Relaxed structures from a DFT study of Ti(OiPr)4 adsorbed on bare rutile SnO2(110)

They can include metastable forms and reference structures, such as a clean host or a free molecule. Learned potentials proposed many of the starting structures, and made any amorphous part.

A slab (C12H28O132Sn64Ti), relaxed in r2SCAN+rVV10 with the first 96 atoms held:
237
Lattice="14.4465 0 0 -6.2327 11.8843 0 0 0 37" pbc="T T F"
O 7.221 0 5
O 10.054 1.485 5
O 12.886 2.971 5
O 1.272 4.456 5
O 4.105 5.942 5
O 6.937 7.428 5
O 9.77 8.913 5
O -1.844 10.399 5
Sn 8.637 0.743 6.164
Sn 11.47 2.228 6.164
Sn -0.144 3.714 6.164
Sn 2.689 5.199 6.164
Sn 5.521 6.685 6.164
Sn 8.354 8.17 6.164
Sn -3.26 9.656 6.164
Sn -0.428 11.141 6.164
O 12.449 0.361 6.285
O 4.825 1.125 6.286
O 0.835 1.846 6.285
O 7.658 2.61 6.286
O 3.668 3.332 6.285
O 10.491 4.096 6.286
O 6.5 4.817 6.285
O -1.123 5.581 6.286
O 9.333 6.303 6.285
O 1.709 7.067 6.286
O -2.281 7.788 6.285
O 4.542 8.552 6.286
O 0.552 9.274 6.285
O 7.374 10.038 6.286
O 3.384 10.759 6.285
O -4.24 11.523 6.286
Sn 14.444 0 6.57
Sn 2.83 1.486 6.57
Sn 5.663 2.971 6.57
Sn 8.495 4.457 6.57
Sn 11.328 5.942 6.57
Sn -0.286 7.428 6.57
Sn 2.546 8.913 6.57
Sn 5.379 10.399 6.57
O 7.221 0 7.616
O 10.054 1.485 7.616
O 12.886 2.971 7.616
O 1.272 4.456 7.616
O 4.105 5.942 7.616
O 6.938 7.427 7.616
O 9.77 8.913 7.616
O -1.844 10.398 7.616
O 14.444 0.001 8.556
O 2.83 1.486 8.556
O 5.663 2.971 8.556
O 8.495 4.457 8.556
O 11.328 5.943 8.556
O -0.286 7.428 8.556
O 2.546 8.914 8.556
O 5.379 10.399 8.556
Sn 7.221 0 9.634
Sn 10.053 1.486 9.634
Sn 12.886 2.971 9.634
Sn 1.272 4.457 9.634
Sn 4.105 5.942 9.634
Sn 6.937 7.428 9.634
Sn 9.77 8.914 9.634
Sn -1.844 10.399 9.634
O 5.194 0.421 9.744
O 12.08 1.065 9.745
O 8.027 1.907 9.744
O 0.466 2.55 9.745
O 10.859 3.393 9.744
O 3.299 4.036 9.745
O -0.755 4.878 9.744
O 6.131 5.521 9.745
O 2.078 6.364 9.744
O 8.964 7.007 9.745
O 4.91 7.849 9.744
O -2.65 8.492 9.745
O 7.743 9.335 9.744
O 0.182 9.978 9.745
O -3.871 10.82 9.744
O 3.015 11.463 9.745
Sn 1.414 0.743 9.898
Sn 4.247 2.229 9.898
Sn 7.079 3.714 9.898
Sn 9.912 5.2 9.898
Sn -1.702 6.685 9.898
Sn 1.13 8.171 9.898
Sn 3.963 9.656 9.898
Sn 6.795 11.142 9.898
O 14.444 0 11.166
O 2.83 1.486 11.166
O 5.663 2.971 11.166
O 8.495 4.457 11.166
O 11.328 5.942 11.166
O -0.286 7.428 11.166
O 2.546 8.913 11.166
O 5.379 10.399 11.166
O 7.245 0.007 11.716
O 10.074 1.488 11.749
O 12.873 2.955 11.75
O 1.252 4.441 11.716
O 4.111 5.936 11.71
O 6.939 7.419 11.716
O -4.671 8.907 11.716
O -1.843 10.39 11.71
Sn 8.66 0.754 13.021
Sn -0.166 3.7 13.022
Sn 2.683 5.194 12.955
Sn 5.522 6.681 12.983
Sn 8.356 8.166 12.979
Sn -3.257 9.652 12.983
Sn -0.42 11.143 12.955
O 4.859 1.062 13.122
Sn 11.473 2.223 13.078
O 7.685 2.553 13.143
O 3.636 3.389 13.136
O 10.52 4.039 13.143
O -1.091 5.526 13.142
O 9.302 6.363 13.144
O 1.742 7.005 13.122
O 4.573 8.484 13.126
O 0.522 9.332 13.136
O 7.41 9.969 13.119
O -4.201 11.458 13.125
O 12.424 0.409 13.173
Sn 2.834 1.481 13.245
O 0.805 1.899 13.164
Sn 5.661 2.967 13.244
Sn 8.5 4.45 13.243
O 6.471 4.877 13.15
Sn 11.331 5.934 13.242
Sn -0.282 7.426 13.243
O -2.312 7.846 13.151
Sn 2.548 8.909 13.245
Sn 5.383 10.39 13.245
O 3.358 10.815 13.163
Sn 8.217 11.875 13.244
O 1.288 4.473 14.298
O 4.098 5.942 14.314
O 6.938 7.431 14.326
O 9.767 8.915 14.326
O -1.84 10.405 14.314
O 0.968 11.877 14.298
O 10.036 1.514 14.412
O -1.575 3.003 14.413
O 2.87 1.446 15.264
O 5.643 2.974 15.263
O 8.512 4.451 15.262
O 11.327 5.922 15.26
O -0.274 7.438 15.262
O 2.555 8.864 15.264
O 5.409 10.323 15.258
O -6.19 11.813 15.257
Sn 1.291 4.461 16.268
Sn 4.113 5.937 16.294
Sn 6.939 7.428 16.306
Sn 9.769 8.911 16.306
Sn -1.844 10.388 16.294
Sn 0.974 11.872 16.268
O 12.061 1.096 16.48
Sn 10.04 1.454 16.465
O 8.006 1.831 16.518
O 0.497 2.599 16.463
Sn -1.523 2.958 16.467
O -0.677 4.846 16.544
O 2.955 11.47 16.488
O 5.219 0.348 16.617
O 3.28 4.092 16.591
O 6.108 5.573 16.576
O 2.124 6.302 16.615
O 8.935 7.06 16.607
O 4.946 7.776 16.629
O -2.679 8.541 16.571
O 7.779 9.267 16.636
O 0.147 10.025 16.588
O -3.831 10.748 16.634
Sn 1.426 0.738 16.684
Sn 4.249 2.221 16.722
Sn 7.075 3.696 16.679
Sn 9.918 5.187 16.688
Sn -1.685 6.677 16.676
Sn 1.135 8.164 16.721
Sn 3.959 9.645 16.686
Sn 6.791 11.148 16.681
O 10.903 3.318 16.829
O -0.01 0.022 17.86
O 2.814 1.499 17.889
O 5.669 2.974 17.888
O 8.473 4.467 17.866
O -3.116 5.972 17.86
O -0.296 7.431 17.887
O 2.547 8.925 17.889
O 5.368 10.412 17.862
H 8.293 0.342 18.597
O 9.967 1.518 18.627
O -1.521 3.017 18.635
H 0.456 3.55 18.601
C 8.944 0.766 19.367
Ti 11.172 2.809 19.426
C -0.299 3.38 19.374
H -0.823 5.48 19.47
H 9.39 5.923 19.529
H 4.091 11.003 19.547
H 7.686 2.508 19.593
H 0.158 1.296 19.663
O 10.436 4.27 20.009
C -0.534 4.665 20.133
C 3.319 11.499 20.136
C 8.127 1.721 20.205
C 0.19 2.231 20.224
H -2.827 6.611 20.306
C 9.803 5.477 20.436
H 2.536 10.77 20.356
H 1.226 2.427 20.508
H 0.387 4.951 20.646
H 7.321 1.171 20.694
O 11.571 1.946 20.912
H -1.311 4.527 20.888
H 7.926 4.518 20.876
H 8.745 2.175 20.983
C 10.835 6.412 21.033
H -0.411 2.134 21.125
H 3.748 11.841 21.076
H 10.353 7.356 21.295
C 8.667 5.137 21.38
H 8.182 6.058 21.709
H 11.274 5.993 21.941
H 5.712 11.54 22.111
C 11.438 1.747 22.316
H 9.036 4.612 22.264
H 10.371 1.568 22.508
H 13.299 0.686 22.586
C 12.23 0.515 22.717
H 11.314 3.863 22.718
H -1.512 3.177 22.933
C 11.867 2.993 23.069
H 12.043 0.283 23.767
H 11.673 2.866 24.135

A slab (C12H28O132Sn64Ti), relaxed in r2SCAN+rVV10 with the first 96 atoms held:
237
Lattice="14.4465 0 0 -6.2327 11.8843 0 0 0 37" pbc="T T F"
O 7.221 0 5
O 10.054 1.485 5
O 12.886 2.971 5
O 1.272 4.456 5
O 4.105 5.942 5
O 6.937 7.428 5
O 9.77 8.913 5
O -1.844 10.399 5
Sn 8.637 0.743 6.164
Sn 11.47 2.228 6.164
Sn -0.144 3.714 6.164
Sn 2.689 5.199 6.164
Sn 5.521 6.685 6.164
Sn 8.354 8.17 6.164
Sn -3.26 9.656 6.164
Sn -0.428 11.141 6.164
O 12.449 0.361 6.285
O 4.825 1.125 6.286
O 0.835 1.846 6.285
O 7.658 2.61 6.286
O 3.668 3.332 6.285
O 10.491 4.096 6.286
O 6.5 4.817 6.285
O -1.123 5.581 6.286
O 9.333 6.303 6.285
O 1.709 7.067 6.286
O -2.281 7.788 6.285
O 4.542 8.552 6.286
O 0.552 9.274 6.285
O 7.374 10.038 6.286
O 3.384 10.759 6.285
O -4.24 11.523 6.286
Sn 14.444 0 6.57
Sn 2.83 1.486 6.57
Sn 5.663 2.971 6.57
Sn 8.495 4.457 6.57
Sn 11.328 5.942 6.57
Sn -0.286 7.428 6.57
Sn 2.546 8.913 6.57
Sn 5.379 10.399 6.57
O 7.221 0 7.616
O 10.054 1.485 7.616
O 12.886 2.971 7.616
O 1.272 4.456 7.616
O 4.105 5.942 7.616
O 6.938 7.427 7.616
O 9.77 8.913 7.616
O -1.844 10.398 7.616
O 14.444 0.001 8.556
O 2.83 1.486 8.556
O 5.663 2.971 8.556
O 8.495 4.457 8.556
O 11.328 5.943 8.556
O -0.286 7.428 8.556
O 2.546 8.914 8.556
O 5.379 10.399 8.556
Sn 7.221 0 9.634
Sn 10.053 1.486 9.634
Sn 12.886 2.971 9.634
Sn 1.272 4.457 9.634
Sn 4.105 5.942 9.634
Sn 6.937 7.428 9.634
Sn 9.77 8.914 9.634
Sn -1.844 10.399 9.634
O 5.194 0.421 9.744
O 12.08 1.065 9.745
O 8.027 1.907 9.744
O 0.466 2.55 9.745
O 10.859 3.393 9.744
O 3.299 4.036 9.745
O -0.755 4.878 9.744
O 6.131 5.521 9.745
O 2.078 6.364 9.744
O 8.964 7.007 9.745
O 4.91 7.849 9.744
O -2.65 8.492 9.745
O 7.743 9.335 9.744
O 0.182 9.978 9.745
O -3.871 10.82 9.744
O 3.015 11.463 9.745
Sn 1.414 0.743 9.898
Sn 4.247 2.229 9.898
Sn 7.079 3.714 9.898
Sn 9.912 5.2 9.898
Sn -1.702 6.685 9.898
Sn 1.13 8.171 9.898
Sn 3.963 9.656 9.898
Sn 6.795 11.142 9.898
O 14.444 0 11.166
O 2.83 1.486 11.166
O 5.663 2.971 11.166
O 8.495 4.457 11.166
O 11.328 5.942 11.166
O -0.286 7.428 11.166
O 2.546 8.913 11.166
O 5.379 10.399 11.166
O 10.073 1.497 11.713
O -1.546 2.981 11.743
O 1.257 4.449 11.743
O 4.085 5.932 11.713
O 6.941 7.431 11.71
O 9.768 8.913 11.718
O -1.844 10.4 11.718
O 0.983 11.882 11.71
Sn 8.641 0.745 12.953
Sn 11.489 2.24 13.015
Sn 2.668 5.188 13.015
Sn 5.516 6.684 12.953
Sn 8.353 8.172 12.985
Sn -3.261 9.657 12.981
Sn -0.428 11.142 12.985
O 4.858 1.062 13.139
O 7.69 2.551 13.127
Sn -0.145 3.715 13.063
O 6.467 4.878 13.128
O 9.299 6.367 13.138
O -2.314 7.854 13.134
O 4.573 8.494 13.128
O 0.519 9.337 13.14
O 7.406 9.977 13.14
O 3.351 10.82 13.129
O -4.208 11.459 13.134
Sn 14.444 0 13.248
O 12.42 0.418 13.151
Sn 2.83 1.484 13.247
O 0.807 1.9 13.16
Sn 5.665 2.971 13.243
O 3.639 3.387 13.153
O 10.519 4.042 13.153
Sn 8.492 4.458 13.243
O -1.097 5.53 13.16
Sn -3.119 5.945 13.247
O 1.737 7.011 13.152
Sn -0.287 7.429 13.248
Sn 2.548 8.914 13.245
Sn 5.377 10.399 13.245
O 7.224 0.003 14.315
O 10.034 1.472 14.292
O 4.123 5.959 14.292
O 6.933 7.427 14.315
O -4.674 8.915 14.33
O -1.847 10.399 14.33
O 12.887 2.969 14.395
O 1.271 4.461 14.395
O 2.842 1.447 15.265
O 5.697 2.945 15.261
O 8.462 4.483 15.261
O -3.133 5.982 15.265
O -0.302 7.458 15.27
O 2.545 8.942 15.263
O 5.38 10.37 15.263
O -6.22 11.857 15.27
Sn 10.034 1.478 16.261
Sn 4.123 5.952 16.261
Sn 6.941 7.434 16.294
Sn -4.673 8.915 16.31
Sn -1.848 10.399 16.31
Sn 0.983 11.88 16.294
Sn 12.856 2.964 16.44
O 3.325 4.093 16.447
Sn 1.301 4.467 16.44
O 12.009 1.084 16.505
O 10.832 3.336 16.455
O 2.149 6.345 16.511
O 5.225 0.36 16.609
O 8.047 1.841 16.604
O 0.431 2.604 16.646
O -0.721 4.826 16.638
O 6.11 5.589 16.602
O 8.932 7.07 16.61
O 4.951 7.796 16.6
O -2.68 8.552 16.629
O 7.778 9.277 16.606
O 0.147 10.037 16.607
O -3.841 10.761 16.63
O 2.974 11.518 16.598
Sn 1.404 0.754 16.704
Sn 4.251 2.235 16.678
Sn 7.078 3.715 16.718
Sn 9.906 5.195 16.679
Sn -1.693 6.675 16.703
Sn 1.138 8.17 16.691
Sn 3.962 9.657 16.715
Sn 6.787 11.144 16.69
O 14.43 0.004 17.888
O 2.837 1.499 17.874
O 5.645 2.987 17.884
O 8.51 4.446 17.884
O 11.321 5.931 17.874
O -0.272 7.422 17.888
O 2.541 8.917 17.887
O 5.382 10.401 17.887
H 10.888 2.142 18.528
H 3.294 5.239 18.525
O 12.762 2.955 18.607
O 1.403 4.465 18.608
C 11.6 2.4 19.318
C 2.572 5.009 19.316
H 1.593 6.934 19.434
H 12.621 0.499 19.461
Ti -0.133 3.695 19.468
H 10.799 4.376 19.632
H 3.335 3.022 19.655
H 2.378 0.677 20.038
C 2.214 6.282 20.045
H -2.66 6.671 20.035
C 11.98 1.142 20.063
C 10.948 3.449 20.184
C 3.204 3.958 20.196
H 11.075 0.585 20.313
H 3.13 6.82 20.297
O 0.475 2.391 20.453
H 9.974 3.079 20.511
H 4.184 4.314 20.519
O -0.735 4.98 20.481
H 0.038 0.485 20.942
H -0.308 6.91 20.884
H 12.491 1.395 20.993
H 1.691 6.048 20.973
C 2.146 0.775 21.099
H 11.558 3.649 21.066
H 2.59 3.781 21.082
C -2.409 6.609 21.095
C 0.724 1.263 21.291
C -0.979 6.141 21.277
H -2.513 7.598 21.547
H 2.865 1.461 21.551
H 11.333 5.934 21.583
H -3.981 11.686 21.583
C 0.412 1.646 22.725
C -0.637 5.817 22.719
H -0.617 1.995 22.827
H 0.396 5.481 22.816
H 1.082 2.443 23.055
H -1.294 5.029 23.092
H -0.773 6.703 23.342
H 0.552 0.785 23.38

A slab (C12H28O132Sn64Ti), relaxed in r2SCAN+rVV10 with the first 96 atoms held:
237
Lattice="14.4465 0 0 -6.2327 11.8843 0 0 0 37" pbc="T T F"
O 7.221 0 5
O 10.054 1.485 5
O 12.886 2.971 5
O 1.272 4.456 5
O 4.105 5.942 5
O 6.937 7.428 5
O 9.77 8.913 5
O -1.844 10.399 5
Sn 8.637 0.743 6.164
Sn 11.47 2.228 6.164
Sn -0.144 3.714 6.164
Sn 2.689 5.199 6.164
Sn 5.521 6.685 6.164
Sn 8.354 8.17 6.164
Sn -3.26 9.656 6.164
Sn -0.428 11.141 6.164
O 12.449 0.361 6.285
O 4.825 1.125 6.286
O 0.835 1.846 6.285
O 7.658 2.61 6.286
O 3.668 3.332 6.285
O 10.491 4.096 6.286
O 6.5 4.817 6.285
O -1.123 5.581 6.286
O 9.333 6.303 6.285
O 1.709 7.067 6.286
O -2.281 7.788 6.285
O 4.542 8.552 6.286
O 0.552 9.274 6.285
O 7.374 10.038 6.286
O 3.384 10.759 6.285
O -4.24 11.523 6.286
Sn 14.444 0 6.57
Sn 2.83 1.486 6.57
Sn 5.663 2.971 6.57
Sn 8.495 4.457 6.57
Sn 11.328 5.942 6.57
Sn -0.286 7.428 6.57
Sn 2.546 8.913 6.57
Sn 5.379 10.399 6.57
O 7.221 0 7.616
O 10.054 1.485 7.616
O 12.886 2.971 7.616
O 1.272 4.456 7.616
O 4.105 5.942 7.616
O 6.938 7.427 7.616
O 9.77 8.913 7.616
O -1.844 10.398 7.616
O 14.444 0.001 8.556
O 2.83 1.486 8.556
O 5.663 2.971 8.556
O 8.495 4.457 8.556
O 11.328 5.943 8.556
O -0.286 7.428 8.556
O 2.546 8.914 8.556
O 5.379 10.399 8.556
Sn 7.221 0 9.634
Sn 10.053 1.486 9.634
Sn 12.886 2.971 9.634
Sn 1.272 4.457 9.634
Sn 4.105 5.942 9.634
Sn 6.937 7.428 9.634
Sn 9.77 8.914 9.634
Sn -1.844 10.399 9.634
O 5.194 0.421 9.744
O 12.08 1.065 9.745
O 8.027 1.907 9.744
O 0.466 2.55 9.745
O 10.859 3.393 9.744
O 3.299 4.036 9.745
O -0.755 4.878 9.744
O 6.131 5.521 9.745
O 2.078 6.364 9.744
O 8.964 7.007 9.745
O 4.91 7.849 9.744
O -2.65 8.492 9.745
O 7.743 9.335 9.744
O 0.182 9.978 9.745
O -3.871 10.82 9.744
O 3.015 11.463 9.745
Sn 1.414 0.743 9.898
Sn 4.247 2.229 9.898
Sn 7.079 3.714 9.898
Sn 9.912 5.2 9.898
Sn -1.702 6.685 9.898
Sn 1.13 8.171 9.898
Sn 3.963 9.656 9.898
Sn 6.795 11.142 9.898
O 14.444 0 11.166
O 2.83 1.486 11.166
O 5.663 2.971 11.166
O 8.495 4.457 11.166
O 11.328 5.942 11.166
O -0.286 7.428 11.166
O 2.546 8.913 11.166
O 5.379 10.399 11.166
O 12.861 2.962 11.716
O 1.272 4.466 11.71
O 4.099 5.948 11.717
O 6.934 7.436 11.716
O 9.764 8.919 11.709
O -1.821 10.416 11.717
O 7.229 0.014 11.751
O 10.034 1.485 11.75
Sn 11.448 2.217 13.024
Sn -0.151 3.713 12.953
Sn 2.685 5.204 12.984
Sn 5.518 6.69 12.98
Sn 8.352 8.175 12.98
Sn -3.253 9.662 12.955
Sn -0.407 11.154 13.035
O 12.421 0.419 13.146
Sn 8.632 0.748 13.07
O 0.801 1.909 13.122
O 3.63 3.398 13.126
O 6.465 4.888 13.12
O -1.093 5.522 13.128
O 9.301 6.37 13.129
O -2.314 7.849 13.125
O 4.573 8.493 13.143
O 0.519 9.329 13.148
O 3.355 10.818 13.138
O -4.209 11.467 13.131
Sn 0 0.003 13.241
O 4.858 1.075 13.167
Sn 2.827 1.489 13.243
O 7.682 2.563 13.172
Sn 5.658 2.982 13.245
O 10.515 4.038 13.163
Sn 8.491 4.465 13.246
Sn -3.119 5.945 13.243
O 1.743 7.011 13.15
Sn -0.29 7.428 13.242
Sn 2.545 8.923 13.243
O 7.4 9.978 13.151
Sn 5.373 10.405 13.244
O -1.541 2.989 14.298
O 1.268 4.454 14.315
O 4.108 5.941 14.33
O 6.936 7.423 14.327
O -4.675 8.914 14.307
O -1.87 10.389 14.302
O 10.062 1.456 14.413
O 1.017 11.857 14.415
O 2.789 1.531 15.261
O 5.621 3.053 15.26
O 8.468 4.517 15.263
O -3.124 5.98 15.261
O -0.287 7.388 15.26
O 2.561 8.938 15.263
O 5.349 10.41 15.265
O -6.21 11.874 15.257
Sn -1.543 2.988 16.269
Sn 1.273 4.471 16.293
Sn 4.106 5.942 16.309
Sn 6.936 7.422 16.306
Sn 9.758 8.92 16.284
Sn -1.867 10.398 16.281
O 5.17 0.378 16.428
O 0.112 9.999 16.45
O 12.106 1.136 16.466
Sn 10.074 1.523 16.46
O 8.047 1.859 16.515
O 10.926 3.389 16.5
Sn 0.94 11.881 16.472
O 0.446 2.626 16.611
O 3.261 4.106 16.639
O -0.715 4.834 16.608
O 6.096 5.581 16.646
O 2.107 6.317 16.582
O 8.927 7.077 16.623
O 4.942 7.79 16.611
O -2.704 8.551 16.587
O 7.764 9.28 16.572
O -3.861 10.763 16.585
Sn 1.411 0.751 16.712
Sn 4.241 2.233 16.675
Sn 7.083 3.698 16.692
Sn 9.916 5.211 16.683
Sn -1.71 6.696 16.715
Sn 1.111 8.184 16.667
Sn 3.964 9.658 16.702
Sn 6.801 11.162 16.672
O 2.965 11.545 16.929
O 14.432 0.013 17.882
O 2.855 1.46 17.88
O 5.679 2.913 17.871
O 8.508 4.443 17.868
O 11.321 5.947 17.885
O -0.299 7.475 17.883
O 2.539 8.884 17.861
O 5.415 10.383 17.864
H -1.955 11.608 18.497
O 10.215 1.443 18.59
H 11.997 2.446 18.576
H -1.303 9.861 18.608
O 0.932 11.641 18.628
C -1.433 10.847 19.082
Ti 8.979 0.12 19.308
C 11.264 2.141 19.333
H 10.03 3.914 19.379
C -0.098 11.335 19.627
H 12.291 0.286 19.744
H 2.828 8.133 19.945
H 5.048 9.306 19.927
H -2.09 10.659 19.934
C 10.732 3.379 20.016
H 0.668 9.367 20.011
O 3.555 10.64 20.025
H 5.958 0.398 20.144
H 7.764 3.596 20.175
H 11.563 4.048 20.247
C 11.955 1.18 20.27
H 6.286 2.662 20.371
C 4.266 9.569 20.647
C 0.435 10.274 20.573
O 8.444 1.079 20.684
H 12.824 1.672 20.711
C 7.139 3.083 20.908
H 10.234 3.115 20.948
C 3.341 8.387 20.872
H 11.275 0.899 21.076
H 1.325 10.601 21.104
H 3.935 7.533 21.203
H -0.328 10.036 21.317
C 7.92 2.003 21.628
H 6.771 3.816 21.629
H 2.605 8.608 21.648
H 5.65 10.81 21.771
C 4.893 10.049 21.944
H 8.789 2.448 22.13
H 6.197 0.842 22.245
H 5.366 9.204 22.448
H 4.124 10.454 22.607
C 7.107 1.261 22.676
H 7.69 0.453 23.121
H 6.818 1.955 23.468

A slab (C12H28O132Sn64Ti), relaxed in r2SCAN+rVV10 with the first 96 atoms held:
237
Lattice="14.4465 0 0 -6.2327 11.8843 0 0 0 37" pbc="T T F"
O 7.221 0 5
O 10.054 1.485 5
O 12.886 2.971 5
O 1.272 4.456 5
O 4.105 5.942 5
O 6.937 7.428 5
O 9.77 8.913 5
O -1.844 10.399 5
Sn 8.637 0.743 6.164
Sn 11.47 2.228 6.164
Sn -0.144 3.714 6.164
Sn 2.689 5.199 6.164
Sn 5.521 6.685 6.164
Sn 8.354 8.17 6.164
Sn -3.26 9.656 6.164
Sn -0.428 11.141 6.164
O 12.449 0.361 6.285
O 4.825 1.125 6.286
O 0.835 1.846 6.285
O 7.658 2.61 6.286
O 3.668 3.332 6.285
O 10.491 4.096 6.286
O 6.5 4.817 6.285
O -1.123 5.581 6.286
O 9.333 6.303 6.285
O 1.709 7.067 6.286
O -2.281 7.788 6.285
O 4.542 8.552 6.286
O 0.552 9.274 6.285
O 7.374 10.038 6.286
O 3.384 10.759 6.285
O -4.24 11.523 6.286
Sn 14.444 0 6.57
Sn 2.83 1.486 6.57
Sn 5.663 2.971 6.57
Sn 8.495 4.457 6.57
Sn 11.328 5.942 6.57
Sn -0.286 7.428 6.57
Sn 2.546 8.913 6.57
Sn 5.379 10.399 6.57
O 7.221 0 7.616
O 10.054 1.485 7.616
O 12.886 2.971 7.616
O 1.272 4.456 7.616
O 4.105 5.942 7.616
O 6.938 7.427 7.616
O 9.77 8.913 7.616
O -1.844 10.398 7.616
O 14.444 0.001 8.556
O 2.83 1.486 8.556
O 5.663 2.971 8.556
O 8.495 4.457 8.556
O 11.328 5.943 8.556
O -0.286 7.428 8.556
O 2.546 8.914 8.556
O 5.379 10.399 8.556
Sn 7.221 0 9.634
Sn 10.053 1.486 9.634
Sn 12.886 2.971 9.634
Sn 1.272 4.457 9.634
Sn 4.105 5.942 9.634
Sn 6.937 7.428 9.634
Sn 9.77 8.914 9.634
Sn -1.844 10.399 9.634
O 5.194 0.421 9.744
O 12.08 1.065 9.745
O 8.027 1.907 9.744
O 0.466 2.55 9.745
O 10.859 3.393 9.744
O 3.299 4.036 9.745
O -0.755 4.878 9.744
O 6.131 5.521 9.745
O 2.078 6.364 9.744
O 8.964 7.007 9.745
O 4.91 7.849 9.744
O -2.65 8.492 9.745
O 7.743 9.335 9.744
O 0.182 9.978 9.745
O -3.871 10.82 9.744
O 3.015 11.463 9.745
Sn 1.414 0.743 9.898
Sn 4.247 2.229 9.898
Sn 7.079 3.714 9.898
Sn 9.912 5.2 9.898
Sn -1.702 6.685 9.898
Sn 1.13 8.171 9.898
Sn 3.963 9.656 9.898
Sn 6.795 11.142 9.898
O 14.444 0 11.166
O 2.83 1.486 11.166
O 5.663 2.971 11.166
O 8.495 4.457 11.166
O 11.328 5.942 11.166
O -0.286 7.428 11.166
O 2.546 8.913 11.166
O 5.379 10.399 11.166
O 7.219 0.01 11.713
O 10.077 1.51 11.73
O 1.239 4.455 11.732
O 4.096 5.945 11.713
O 6.937 7.43 11.718
O -4.673 8.914 11.722
O -1.845 10.397 11.721
O 12.877 2.984 11.752
Sn 8.648 0.75 12.969
Sn 2.676 5.194 12.975
Sn 5.515 6.686 12.979
Sn 8.351 8.177 12.987
Sn -3.262 9.662 12.997
Sn -0.428 11.149 12.983
O 4.854 1.068 13.147
Sn 11.487 2.242 13.072
O 7.682 2.553 13.143
O 3.637 3.392 13.133
Sn -0.166 3.707 13.063
O 6.456 4.879 13.115
O 9.298 6.369 13.135
O 1.744 7.013 13.137
O -2.314 7.854 13.144
O 4.573 8.492 13.143
O 0.526 9.346 13.117
O 7.403 9.978 13.139
O 3.352 10.816 13.127
O -4.205 11.465 13.142
O 12.422 0.417 13.155
O 0.805 1.901 13.152
O 10.509 4.051 13.175
Sn 8.48 4.46 13.226
O -1.1 5.541 13.179
Sn 11.322 5.948 13.227
Sn -0.278 7.442 13.216
Sn 2.548 8.918 13.249
Sn 5.376 10.404 13.246
Sn -0.002 0.003 13.251
Sn 2.827 1.491 13.253
Sn 5.658 2.974 13.252
O 10.029 1.449 14.328
O 1.304 4.45 14.337
O 4.11 5.936 14.318
O 6.94 7.418 14.33
O 9.761 8.919 14.339
O -1.839 10.407 14.335
O 0.99 11.883 14.319
O -1.553 2.976 14.43
O 8.398 4.515 15.235
O -0.254 7.516 15.221
O 2.832 1.49 15.277
O 5.648 2.984 15.277
O 11.28 6.011 15.257
O 2.545 8.935 15.272
O 5.379 10.375 15.264
O -6.204 11.844 15.27
Sn 7.215 0.007 16.3
Sn 10.05 1.475 16.323
O 10.792 3.358 16.336
Sn 1.279 4.454 16.329
Sn 4.103 5.953 16.298
Sn 6.942 7.421 16.31
Sn -4.682 8.927 16.327
Sn -1.844 10.405 16.322
O -0.705 4.897 16.418
O 12.034 1.121 16.503
Sn 12.841 3.037 16.547
O 2.114 6.326 16.547
Sn -1.652 6.715 16.531
O -2.67 8.532 16.513
O 5.224 0.369 16.597
O 8.044 1.851 16.595
O 0.442 2.635 16.62
O 3.281 4.112 16.63
Sn 9.866 5.164 16.583
O 6.094 5.587 16.639
O 8.952 7.055 16.623
O 4.946 7.796 16.597
O 7.766 9.262 16.621
O 0.148 10.043 16.637
O -3.831 10.758 16.637
O 2.963 11.513 16.607
Sn 1.401 0.77 16.715
Sn 4.239 2.234 16.73
Sn 7.059 3.708 16.719
Sn 1.148 8.184 16.715
Sn 3.965 9.661 16.719
Sn 6.784 11.16 16.681
O -3.032 5.822 17.796
O -0.315 7.404 17.836
O 2.833 1.472 17.899
O 5.663 2.965 17.906
O 8.517 4.463 17.856
O 2.56 8.897 17.901
O 5.377 10.426 17.881
O 8.206 11.872 17.877
H 0.722 5.178 18.502
O 12.539 3.329 18.563
H -3.951 8.168 18.648
H 10.211 2.47 18.727
H 10.685 0.696 18.805
H 12.882 1.315 18.829
H -1.625 9.047 19.023
C 10.796 1.698 19.245
H -2.884 10.337 19.221
C 12.285 2.099 19.301
C 1.155 4.805 19.442
H 1.023 3.725 19.52
H 2.219 5.049 19.472
Ti -2.569 5.405 19.632
C -2.47 9.403 19.62
C -3.549 8.326 19.682
H 8.242 3.29 20.062
O -2.992 7.12 20.104
H 10.341 1.646 20.235
H 9.281 9.66 20.188
H 8.871 5.645 20.347
H 0.505 6.628 20.358
O 10.568 4.499 20.459
O -0.98 5.239 20.452
C 0.388 5.551 20.536
H 8.962 7.957 20.573
C 9.727 8.735 20.561
H -2.1 9.609 20.626
C 12.79 2.201 20.727
H -0.596 2.449 20.736
C 9.311 4.896 21.019
C 8.392 3.691 21.064
H 12.664 1.223 21.199
H 12.244 2.942 21.309
H 7.419 3.984 21.462
H -4.378 8.899 21.585
H 8.811 2.919 21.713
C 0.898 5.19 21.92
H 1.949 5.467 22.023
H 0.799 4.118 22.094
H 10.244 6.333 22.331
C 9.548 5.497 22.392
H 0.321 5.72 22.678
H 8.608 5.855 22.817
H 9.965 4.741 23.061

The free adsorbate (C12H28O4Ti), relaxed in r2SCAN+rVV10:
45
C12H28O4Ti
Ti -0.136 -0.197 -0.716
C 1.082 -2.261 1.918
C 0.177 -1.074 2.205
C 0.928 0.079 2.85
O -0.431 -0.628 1.008
H 0.518 -3.063 1.44
H 1.888 -1.958 1.246
H 1.519 -2.645 2.841
H -0.635 -1.391 2.873
H 1.726 0.418 2.185
H 0.255 0.916 3.04
H 1.374 -0.229 3.798
C 2.802 1.799 -1.319
C 2.86 0.286 -1.438
C 3.954 -0.318 -0.574
O 1.624 -0.285 -1.074
H 1.987 2.199 -1.923
H 2.63 2.085 -0.278
H 3.739 2.249 -1.652
H 3.046 0.016 -2.487
H 3.954 -1.404 -0.663
H 4.934 0.057 -0.876
H 3.791 -0.055 0.474
C -0.33 3.399 0.354
C -1.374 2.615 -0.423
C -2.556 2.219 0.448
O -0.783 1.464 -0.99
H -0.762 4.313 0.768
H 0.052 2.792 1.179
H 0.505 3.671 -0.291
H -1.735 3.23 -1.258
H -2.216 1.577 1.264
H -3.295 1.672 -0.137
H -3.034 3.103 0.873
C -3.372 -1.256 -1.428
C -2.192 -2.139 -1.802
C -2.069 -3.345 -0.884
O -0.992 -1.395 -1.773
H -4.313 -1.801 -1.526
H -3.409 -0.376 -2.071
H -3.274 -0.924 -0.39
H -2.321 -2.487 -2.836
H -2.965 -3.967 -0.939
H -1.206 -3.949 -1.165
H -1.94 -3.01 0.148
